Relaxed structures from a DFT study of a neutral Al atom on Si's site in clean Si(001)-2×1

They can include metastable forms and reference structures, such as a clean host or a free molecule. Learned potentials proposed many of the starting structures, and made any amorphous part.

A slab (AlH32Si223, net moment 1 μB), relaxed in r2SCAN+rVV10 with the first 64 atoms held:
256
Lattice="15.3748 0 0 0 15.3748 0 0 0 32.5" pbc="T T F"
H 1.133 1.922 6
H 2.711 1.922 6
H 4.977 1.922 6
H 6.554 1.922 6
H 8.82 1.922 6
H 10.398 1.922 6
H 12.664 1.922 6
H 14.242 1.922 6
H 1.133 5.766 6
H 2.711 5.766 6
H 4.977 5.766 6
H 6.554 5.766 6
H 8.82 5.766 6
H 10.398 5.766 6
H 12.664 5.766 6
H 14.242 5.766 6
H 1.133 9.609 6
H 2.711 9.609 6
H 4.977 9.609 6
H 6.554 9.609 6
H 8.82 9.609 6
H 10.398 9.609 6
H 12.664 9.609 6
H 14.242 9.609 6
H 1.133 13.453 6
H 2.711 13.453 6
H 4.977 13.453 6
H 6.554 13.453 6
H 8.82 13.453 6
H 10.398 13.453 6
H 12.664 13.453 6
H 14.242 13.453 6
Si 0 1.922 6.968
Si 3.844 1.922 6.968
Si 7.687 1.922 6.968
Si 11.531 1.922 6.968
Si 0 5.766 6.968
Si 3.844 5.766 6.968
Si 7.687 5.766 6.968
Si 11.531 5.766 6.968
Si 0 9.609 6.968
Si 3.844 9.609 6.968
Si 7.687 9.609 6.968
Si 11.531 9.609 6.968
Si 0 13.453 6.968
Si 3.844 13.453 6.968
Si 7.687 13.453 6.968
Si 11.531 13.453 6.968
Si 0 0 8.327
Si 3.844 0 8.327
Si 7.687 0 8.327
Si 11.531 0 8.327
Si 0 3.844 8.327
Si 3.844 3.844 8.327
Si 7.687 3.844 8.327
Si 11.531 3.844 8.327
Si 0 7.687 8.327
Si 3.844 7.687 8.327
Si 7.687 7.687 8.327
Si 11.531 7.687 8.327
Si 0 11.531 8.327
Si 3.844 11.531 8.327
Si 7.687 11.531 8.327
Si 11.531 11.531 8.327
Si 1.922 0 9.681
Si 5.766 0 9.688
Si 9.609 0 9.681
Si 13.453 0 9.688
Si 1.922 3.845 9.68
Si 5.766 3.844 9.688
Si 9.609 3.844 9.68
Si 13.453 3.844 9.688
Si 1.922 7.687 9.68
Si 5.766 7.687 9.688
Si 9.61 7.687 9.68
Si 13.453 7.687 9.688
Si 1.921 11.531 9.681
Si 5.766 11.531 9.688
Si 9.609 11.531 9.68
Si 13.453 11.531 9.688
Si 1.922 1.923 11.035
Si 5.766 1.923 11.049
Si 9.609 1.923 11.035
Si 13.452 1.923 11.049
Si 1.922 5.766 11.036
Si 9.609 5.766 11.036
Si 1.921 9.608 11.035
Si 5.766 9.609 11.049
Si 9.609 9.609 11.035
Si 13.452 9.609 11.049
Si 1.922 13.453 11.036
Si 9.609 13.453 11.035
Si 5.766 5.766 11.05
Si 13.452 5.766 11.05
Si 5.766 13.453 11.05
Si 13.452 13.453 11.05
Si 0.008 1.924 12.399
Si 3.836 1.924 12.4
Si 7.696 1.923 12.401
Si 11.522 1.924 12.401
Si 0.008 5.765 12.402
Si 3.836 5.766 12.402
Si 7.696 5.766 12.403
Si 11.522 5.766 12.403
Si 0.008 9.607 12.4
Si 3.835 9.607 12.399
Si 7.696 9.607 12.401
Si 11.523 9.608 12.401
Si 0.008 13.454 12.401
Si 3.835 13.452 12.401
Si 7.697 13.452 12.402
Si 11.521 13.453 12.402
Si 0.008 0.003 13.759
Si 3.827 0.001 13.757
Si 7.697 0.001 13.76
Si 11.513 0.002 13.759
Si 0.014 3.844 13.761
Si 3.836 3.845 13.762
Si 7.705 3.844 13.762
Si 11.521 3.845 13.763
Si 0.008 7.686 13.762
Si 3.829 7.688 13.761
Si 7.698 7.686 13.763
Si 11.513 7.688 13.762
Si 0.017 11.53 13.757
Si 3.836 11.527 13.759
Si 7.706 11.529 13.759
Si 11.521 11.53 13.76
Si 1.917 0.003 15.143
Si 5.759 -0.001 15.088
Si 9.605 0.005 15.148
Si 13.447 0.008 15.09
Si 1.925 3.844 15.145
Si 5.772 3.844 15.094
Si 13.456 3.846 15.096
Si 1.918 7.688 15.145
Si 5.762 7.686 15.096
Si 13.446 7.687 15.094
Si 1.927 11.529 15.143
Si 5.772 11.523 15.09
Si 9.614 11.526 15.148
Si 13.459 11.531 15.089
Si 9.613 3.845 15.151
Si 9.605 7.686 15.151
Si 5.767 1.919 16.438
Si 13.443 1.926 16.446
Si 5.772 5.765 16.445
Si 13.446 5.767 16.445
Si 5.776 9.605 16.447
Si 13.451 9.611 16.439
Si 5.762 13.448 16.429
Si 13.457 13.458 16.429
Si 1.919 1.923 16.516
Si 9.608 1.925 16.524
Si 1.922 5.766 16.514
Si 9.609 5.766 16.525
Si 1.924 9.608 16.516
Si 9.611 9.606 16.524
Si 1.922 13.453 16.508
Si 9.609 13.453 16.51
Si 3.884 1.918 17.833
Si 7.643 1.924 17.842
Si 15.33 1.926 17.835
Si 3.884 5.761 17.834
Si 15.335 5.771 17.834
Si 3.889 9.606 17.835
Si 11.575 9.606 17.843
Si 15.334 9.614 17.833
Si 3.881 13.448 17.828
Si 7.642 13.444 17.822
Si 11.576 13.461 17.822
Si 15.338 13.458 17.828
Si 11.564 1.938 17.854
Si 7.65 5.765 17.85
Si 11.568 5.766 17.85
Si 7.655 9.593 17.855
Si 11.607 0 19.19
Si 15.338 0.002 19.191
Si 3.875 3.839 19.193
Si 7.615 3.843 19.206
Si 11.529 3.857 19.228
Si 15.283 3.85 19.191
Si 3.935 7.682 19.191
Si 7.69 7.673 19.23
Si 11.603 7.687 19.208
Si 15.343 7.693 19.193
Si 3.881 11.53 19.192
Si 7.612 11.531 19.191
Si 11.577 11.544 19.181
Si 15.297 11.539 19.187
Si 3.921 15.368 19.187
Si 7.641 15.361 19.181
Si 1.949 0 20.428
Si 1.885 3.837 20.422
Si 1.958 7.695 20.422
Si 1.894 11.532 20.429
Si 9.597 11.559 20.417
Si 9.622 15.342 20.416
Si 9.553 3.867 20.489
Si 9.666 7.658 20.494
Si 13.479 0.001 20.662
Si 5.735 3.836 20.667
Si 13.415 3.849 20.67
Si 5.803 7.684 20.67
Si 13.483 7.697 20.667
Si 5.74 11.531 20.663
Si 13.43 11.546 20.661
Si 5.788 15.36 20.66
Si 9.608 1.892 21.699
Si 1.921 5.766 21.737
Si 9.611 9.635 21.702
Si 1.914 1.921 21.765
Si 1.93 9.611 21.766
Si 1.922 13.454 21.76
Si 9.609 13.451 21.781
Si 5.744 1.908 22.056
Si 13.453 1.924 22.059
Si 5.694 5.759 22.074
Al 9.609 5.759 22.055
Si 13.523 5.775 22.075
Si 5.766 9.608 22.061
Si 13.473 9.624 22.058
Si 5.765 13.446 22.075
Si 13.453 13.461 22.075
Si 11.392 1.843 23.232
Si 7.798 1.937 23.248
Si 7.827 9.692 23.235
Si 3.724 1.806 23.314
Si 0.102 2.029 23.313
Si 0.157 5.658 23.302
Si 3.686 5.873 23.302
Si 3.742 9.502 23.313
Si 11.42 9.596 23.251
Si 0.119 9.726 23.315
Si 0.114 13.35 23.308
Si 7.791 13.303 23.329
Si 3.73 13.557 23.308
Si 11.429 13.607 23.33
Si 7.521 5.676 23.564
Si 11.694 5.87 23.563
Si 0.991 0.003 24.048
Si 2.836 3.833 24.046
Si 1.007 7.699 24.046
Si 2.852 11.528 24.048
Si 10.513 11.589 24.045
Si 8.706 15.321 24.046
Si 10.692 3.919 24.069
Si 8.537 7.621 24.071
Si 8.417 3.795 24.569
Si 10.809 7.746 24.59
Si 10.923 0.064 24.77
Si 0.62 3.842 24.772
Si 3.223 7.689 24.772
Si 0.632 11.538 24.772
Si 8.297 11.472 24.771
Si 3.212 15.368 24.772

A slab (AlH32Si223, net moment 1 μB), relaxed in r2SCAN+rVV10 with the first 64 atoms held:
256
Lattice="15.3748 0 0 0 15.3748 0 0 0 32.5" pbc="T T F"
H 1.133 1.922 6
H 2.711 1.922 6
H 4.977 1.922 6
H 6.554 1.922 6
H 8.82 1.922 6
H 10.398 1.922 6
H 12.664 1.922 6
H 14.242 1.922 6
H 1.133 5.766 6
H 2.711 5.766 6
H 4.977 5.766 6
H 6.554 5.766 6
H 8.82 5.766 6
H 10.398 5.766 6
H 12.664 5.766 6
H 14.242 5.766 6
H 1.133 9.609 6
H 2.711 9.609 6
H 4.977 9.609 6
H 6.554 9.609 6
H 8.82 9.609 6
H 10.398 9.609 6
H 12.664 9.609 6
H 14.242 9.609 6
H 1.133 13.453 6
H 2.711 13.453 6
H 4.977 13.453 6
H 6.554 13.453 6
H 8.82 13.453 6
H 10.398 13.453 6
H 12.664 13.453 6
H 14.242 13.453 6
Si 0 1.922 6.968
Si 3.844 1.922 6.968
Si 7.687 1.922 6.968
Si 11.531 1.922 6.968
Si 0 5.766 6.968
Si 3.844 5.766 6.968
Si 7.687 5.766 6.968
Si 11.531 5.766 6.968
Si 0 9.609 6.968
Si 3.844 9.609 6.968
Si 7.687 9.609 6.968
Si 11.531 9.609 6.968
Si 0 13.453 6.968
Si 3.844 13.453 6.968
Si 7.687 13.453 6.968
Si 11.531 13.453 6.968
Si 0 0 8.327
Si 3.844 0 8.327
Si 7.687 0 8.327
Si 11.531 0 8.327
Si 0 3.844 8.327
Si 3.844 3.844 8.327
Si 7.687 3.844 8.327
Si 11.531 3.844 8.327
Si 0 7.687 8.327
Si 3.844 7.687 8.327
Si 7.687 7.687 8.327
Si 11.531 7.687 8.327
Si 0 11.531 8.327
Si 3.844 11.531 8.327
Si 7.687 11.531 8.327
Si 11.531 11.531 8.327
Si 1.921 0.001 9.68
Si 5.766 0 9.688
Si 9.609 0 9.68
Si 13.453 0 9.688
Si 1.922 3.845 9.68
Si 5.766 3.844 9.688
Si 9.61 3.844 9.68
Si 13.453 3.844 9.688
Si 1.922 7.687 9.68
Si 5.766 7.687 9.688
Si 9.609 7.687 9.68
Si 13.453 7.687 9.688
Si 1.922 11.532 9.681
Si 5.766 11.531 9.688
Si 9.609 11.531 9.681
Si 13.453 11.531 9.688
Si 1.921 1.923 11.034
Si 5.766 1.922 11.049
Si 9.609 1.923 11.035
Si 13.452 1.922 11.049
Si 1.922 5.765 11.037
Si 9.609 5.765 11.036
Si 1.922 9.608 11.035
Si 5.766 9.608 11.049
Si 9.609 9.609 11.036
Si 13.452 9.609 11.049
Si 1.922 13.455 11.036
Si 9.609 13.453 11.035
Si 5.766 5.765 11.05
Si 13.452 5.765 11.05
Si 5.766 13.453 11.05
Si 13.452 13.453 11.05
Si 0.008 1.923 12.399
Si 3.836 1.924 12.398
Si 7.696 1.923 12.401
Si 11.522 1.923 12.401
Si 0.008 5.764 12.402
Si 3.836 5.765 12.402
Si 7.696 5.764 12.402
Si 11.522 5.766 12.403
Si 0.008 9.607 12.4
Si 3.836 9.608 12.4
Si 7.696 9.608 12.402
Si 11.522 9.608 12.402
Si 0.007 13.452 12.402
Si 3.836 13.456 12.402
Si 7.697 13.453 12.402
Si 11.522 13.454 12.402
Si 0.015 0.002 13.758
Si 3.838 0.006 13.76
Si 7.706 0.002 13.76
Si 11.521 0.002 13.761
Si 0.008 3.842 13.762
Si 3.829 3.842 13.761
Si 7.698 3.843 13.763
Si 11.513 3.844 13.762
Si 0.014 7.686 13.76
Si 3.836 7.686 13.761
Si 7.705 7.686 13.761
Si 11.521 7.687 13.763
Si 0.009 11.528 13.758
Si 3.825 11.531 13.756
Si 7.697 11.53 13.76
Si 11.513 11.53 13.759
Si 1.927 0 15.14
Si 5.774 0.011 15.094
Si 9.614 0.006 15.149
Si 13.457 0.004 15.091
Si 1.918 3.84 15.144
Si 5.762 3.844 15.095
Si 13.446 3.844 15.094
Si 1.926 7.684 15.144
Si 5.773 7.687 15.094
Si 13.456 7.685 15.095
Si 1.917 11.526 15.144
Si 5.758 11.536 15.087
Si 9.605 11.528 15.147
Si 13.448 11.526 15.088
Si 9.605 3.845 15.151
Si 9.613 7.685 15.15
Si 13.447 1.924 16.445
Si 5.771 5.765 16.444
Si 13.447 5.763 16.445
Si 5.764 9.615 16.433
Si 13.445 9.607 16.442
Si 5.763 13.461 16.431
Si 13.457 13.451 16.429
Si 1.924 1.918 16.514
Si 5.78 1.929 16.453
Si 9.611 1.926 16.527
Si 1.921 5.761 16.513
Si 9.609 5.765 16.524
Si 1.919 9.603 16.516
Si 9.607 9.607 16.521
Si 1.923 13.452 16.507
Si 9.609 13.454 16.511
Si 3.887 1.918 17.834
Si 15.335 1.912 17.832
Si 3.883 5.763 17.833
Si 7.649 5.766 17.848
Si 11.568 5.764 17.849
Si 15.335 5.754 17.833
Si 3.884 9.606 17.832
Si 7.639 9.615 17.834
Si 11.567 9.596 17.847
Si 15.329 9.599 17.835
Si 11.577 13.449 17.822
Si 15.339 13.446 17.827
Si 3.881 13.456 17.829
Si 7.643 13.467 17.824
Si 7.661 1.944 17.865
Si 11.569 1.931 17.852
Si 7.616 0.004 19.198
Si 3.931 3.84 19.188
Si 15.343 3.83 19.191
Si 7.692 3.868 19.243
Si 11.597 3.853 19.222
Si 3.873 7.684 19.194
Si 7.604 7.695 19.191
Si 11.534 7.679 19.218
Si 15.279 7.672 19.191
Si 3.921 11.533 19.183
Si 7.644 11.548 19.18
Si 11.611 11.533 19.185
Si 15.342 11.525 19.186
Si 3.883 15.372 19.196
Si 11.578 15.365 19.185
Si 15.297 15.363 19.19
Si 1.955 3.83 20.422
Si 1.883 7.688 20.421
Si 1.951 11.527 20.425
Si 9.628 11.587 20.411
Si 1.895 15.371 20.431
Si 9.602 15.371 20.425
Si 9.664 3.903 20.525
Si 9.547 7.695 20.457
Si 5.796 3.834 20.667
Si 13.487 3.822 20.668
Si 5.736 7.682 20.666
Si 13.412 7.664 20.672
Si 5.788 11.542 20.654
Si 13.484 11.524 20.655
Si 5.743 15.371 20.67
Si 13.43 15.355 20.666
Si 9.623 1.915 21.723
Si 1.912 5.759 21.736
Si 9.612 9.658 21.683
Si 1.928 1.916 21.769
Si 1.915 9.606 21.762
Si 1.924 13.447 21.76
Si 9.619 13.473 21.782
Si 5.733 9.615 22.045
Si 13.461 9.598 22.045
Si 5.771 1.918 22.07
Si 13.461 1.898 22.068
Si 13.505 5.734 22.081
Si 5.686 5.752 22.068
Al 9.581 5.865 22.061
Si 5.768 13.45 22.076
Si 13.456 13.434 22.072
Si 7.79 9.587 23.223
Si 11.398 9.654 23.207
Si 0.114 1.796 23.316
Si 7.832 1.827 23.252
Si 11.415 1.938 23.281
Si 3.742 2.025 23.316
Si 3.678 5.648 23.299
Si 0.146 5.856 23.301
Si 0.102 9.491 23.309
Si 3.722 9.719 23.314
Si 3.732 13.342 23.308
Si 11.436 13.277 23.333
Si 0.115 13.544 23.306
Si 7.798 13.58 23.325
Si 11.659 5.543 23.547
Si 7.499 5.753 23.579
Si 10.768 7.55 24.048
Si 2.834 7.69 24.042
Si 0.993 11.516 24.046
Si 8.717 11.559 24.044
Si 10.53 15.297 24.044
Si 2.855 15.371 24.048
Si 1.005 3.82 24.05
Si 8.632 3.864 24.078
Si 8.468 7.667 24.4
Si 8.311 0.031 24.768
Si 10.883 3.715 24.788
Si 3.221 3.836 24.776
Si 0.618 7.676 24.765
Si 10.933 11.429 24.756
Si 3.213 11.531 24.773
Si 0.634 15.356 24.768

A slab (AlH32Si223, net moment 1 μB), relaxed in r2SCAN+rVV10 with the first 64 atoms held:
256
Lattice="15.3748 0 0 0 15.3748 0 0 0 32.5" pbc="T T F"
H 1.133 1.922 6
H 2.711 1.922 6
H 4.977 1.922 6
H 6.554 1.922 6
H 8.82 1.922 6
H 10.398 1.922 6
H 12.664 1.922 6
H 14.242 1.922 6
H 1.133 5.766 6
H 2.711 5.766 6
H 4.977 5.766 6
H 6.554 5.766 6
H 8.82 5.766 6
H 10.398 5.766 6
H 12.664 5.766 6
H 14.242 5.766 6
H 1.133 9.609 6
H 2.711 9.609 6
H 4.977 9.609 6
H 6.554 9.609 6
H 8.82 9.609 6
H 10.398 9.609 6
H 12.664 9.609 6
H 14.242 9.609 6
H 1.133 13.453 6
H 2.711 13.453 6
H 4.977 13.453 6
H 6.554 13.453 6
H 8.82 13.453 6
H 10.398 13.453 6
H 12.664 13.453 6
H 14.242 13.453 6
Si 0 1.922 6.968
Si 3.844 1.922 6.968
Si 7.687 1.922 6.968
Si 11.531 1.922 6.968
Si 0 5.766 6.968
Si 3.844 5.766 6.968
Si 7.687 5.766 6.968
Si 11.531 5.766 6.968
Si 0 9.609 6.968
Si 3.844 9.609 6.968
Si 7.687 9.609 6.968
Si 11.531 9.609 6.968
Si 0 13.453 6.968
Si 3.844 13.453 6.968
Si 7.687 13.453 6.968
Si 11.531 13.453 6.968
Si 0 0 8.327
Si 3.844 0 8.327
Si 7.687 0 8.327
Si 11.531 0 8.327
Si 0 3.844 8.327
Si 3.844 3.844 8.327
Si 7.687 3.844 8.327
Si 11.531 3.844 8.327
Si 0 7.687 8.327
Si 3.844 7.687 8.327
Si 7.687 7.687 8.327
Si 11.531 7.687 8.327
Si 0 11.531 8.327
Si 3.844 11.531 8.327
Si 7.687 11.531 8.327
Si 11.531 11.531 8.327
Si 1.922 0 9.681
Si 5.766 0 9.687
Si 9.609 0 9.681
Si 13.453 0 9.684
Si 1.922 3.843 9.682
Si 5.766 3.844 9.688
Si 9.609 3.844 9.681
Si 13.453 3.844 9.688
Si 1.922 7.687 9.681
Si 5.766 7.687 9.688
Si 9.609 7.687 9.681
Si 13.453 7.687 9.687
Si 1.922 11.531 9.682
Si 5.766 11.531 9.688
Si 9.609 11.531 9.681
Si 13.453 11.531 9.688
Si 1.923 1.921 11.038
Si 5.766 1.921 11.049
Si 9.608 1.921 11.036
Si 13.452 1.919 11.045
Si 1.922 5.765 11.038
Si 9.608 5.765 11.037
Si 13.453 5.766 11.049
Si 1.923 9.609 11.038
Si 9.608 9.609 11.037
Si 13.453 9.609 11.049
Si 1.923 13.454 11.038
Si 5.766 13.453 11.049
Si 9.608 13.453 11.036
Si 13.453 13.456 11.045
Si 5.766 5.766 11.05
Si 5.766 9.609 11.05
Si 0.004 1.918 12.399
Si 3.838 1.922 12.403
Si 7.695 1.921 12.403
Si 11.525 1.919 12.398
Si 0.007 5.766 12.401
Si 3.837 5.766 12.403
Si 7.695 5.766 12.403
Si 11.523 5.766 12.401
Si 0.007 9.608 12.401
Si 3.837 9.609 12.403
Si 7.695 9.608 12.403
Si 11.523 9.61 12.401
Si 0.005 13.456 12.399
Si 3.838 13.453 12.403
Si 7.695 13.453 12.403
Si 11.525 13.456 12.398
Si 0.007 0 13.764
Si 3.832 0 13.763
Si 7.695 0 13.764
Si 11.512 0.001 13.762
Si 0.012 3.839 13.754
Si 3.838 3.843 13.762
Si 7.702 3.843 13.761
Si 11.526 3.839 13.755
Si 0.008 7.687 13.762
Si 3.83 7.688 13.763
Si 7.695 7.687 13.764
Si 11.513 7.688 13.76
Si 0.013 11.535 13.754
Si 3.838 11.532 13.762
Si 7.702 11.531 13.761
Si 11.526 11.536 13.755
Si 1.92 0 15.145
Si 5.764 0 15.103
Si 13.443 0 15.098
Si 1.921 3.838 15.135
Si 5.772 3.848 15.099
Si 9.619 3.838 15.136
Si 13.457 3.844 15.093
Si 1.918 7.687 15.145
Si 5.761 7.687 15.1
Si 9.605 7.687 15.148
Si 13.445 7.688 15.095
Si 1.921 11.536 15.135
Si 5.772 11.527 15.1
Si 9.619 11.537 15.136
Si 13.458 11.53 15.093
Si 9.603 0 15.151
Si 5.768 1.926 16.449
Si 13.45 1.925 16.445
Si 13.453 5.766 16.444
Si 13.453 9.61 16.445
Si 5.767 13.449 16.449
Si 13.451 13.45 16.444
Si 1.927 1.921 16.512
Si 9.604 1.924 16.519
Si 1.92 5.754 16.502
Si 5.765 5.767 16.452
Si 9.611 5.753 16.505
Si 1.92 9.62 16.502
Si 5.764 9.608 16.452
Si 9.611 9.621 16.505
Si 1.927 13.453 16.512
Si 9.604 13.451 16.519
Si 3.884 1.925 17.844
Si 11.562 1.927 17.841
Si 15.341 1.921 17.83
Si 3.866 5.77 17.831
Si 7.665 5.77 17.831
Si 11.566 5.767 17.838
Si 15.34 5.769 17.833
Si 3.865 9.603 17.831
Si 7.665 9.605 17.831
Si 11.566 9.607 17.838
Si 15.341 9.607 17.834
Si 3.883 13.449 17.845
Si 11.563 13.448 17.84
Si 15.341 13.453 17.83
Si 7.65 1.929 17.854
Si 7.649 13.446 17.853
Si 3.926 0 19.2
Si 7.645 0 19.209
Si 11.61 0 19.192
Si 15.348 -0.001 19.188
Si 3.88 3.85 19.199
Si 15.304 3.843 19.184
Si 7.595 3.859 19.211
Si 11.559 3.852 19.207
Si 3.902 7.686 19.175
Si 7.68 7.688 19.174
Si 11.624 7.687 19.203
Si 15.35 7.688 19.202
Si 3.879 11.523 19.199
Si 7.594 11.517 19.209
Si 11.56 11.524 19.206
Si 15.304 11.532 19.186
Si 1.952 0 20.438
Si 9.638 0.002 20.435
Si 1.895 3.846 20.434
Si 1.956 7.686 20.433
Si 9.645 7.688 20.418
Si 1.895 11.528 20.438
Si 9.57 3.849 20.454
Si 9.57 11.531 20.451
Si 5.787 0.001 20.69
Si 13.486 -0.001 20.652
Si 5.726 3.83 20.696
Si 13.435 3.833 20.654
Al 5.801 7.685 20.719
Si 13.492 7.688 20.655
Si 5.726 11.543 20.694
Si 13.435 11.541 20.654
Si 1.914 1.924 21.764
Si 9.611 1.922 21.778
Si 1.937 5.763 21.775
Si 9.585 5.792 21.79
Si 1.938 9.608 21.776
Si 9.584 9.588 21.785
Si 1.918 13.451 21.767
Si 9.609 13.457 21.778
Si 13.507 5.759 22.043
Si 13.504 9.616 22.045
Si 5.748 1.915 22.086
Si 13.464 1.913 22.057
Si 5.737 5.698 22.143
Si 5.737 9.673 22.139
Si 5.748 13.46 22.083
Si 13.463 13.46 22.06
Si 3.708 1.822 23.326
Si 11.443 1.789 23.303
Si 0.104 2.026 23.311
Si 7.793 2.013 23.325
Si 0.13 5.644 23.322
Si 11.481 5.781 23.268
Si 11.476 9.599 23.268
Si 0.129 9.725 23.322
Si 7.757 9.768 23.346
Si 0.105 13.349 23.311
Si 7.789 13.357 23.323
Si 3.713 13.552 23.329
Si 11.441 13.584 23.306
Si 7.757 5.601 23.353
Si 3.721 5.832 23.366
Si 3.723 9.539 23.366
Si 0.985 0 24.053
Si 2.793 3.83 24.099
Si 10.57 3.793 24.068
Si 0.987 7.685 24.063
Si 8.488 7.685 24.061
Si 2.803 11.543 24.1
Si 10.553 11.583 24.066
Si 8.699 15.371 24.054
Si 10.783 7.689 24.419
Si 3.201 0 24.777
Si 10.923 0 24.788
Si 0.565 3.824 24.802
Si 8.363 3.81 24.785
Si 3.2 7.686 24.775
Si 0.575 11.548 24.793
Si 8.346 11.56 24.788
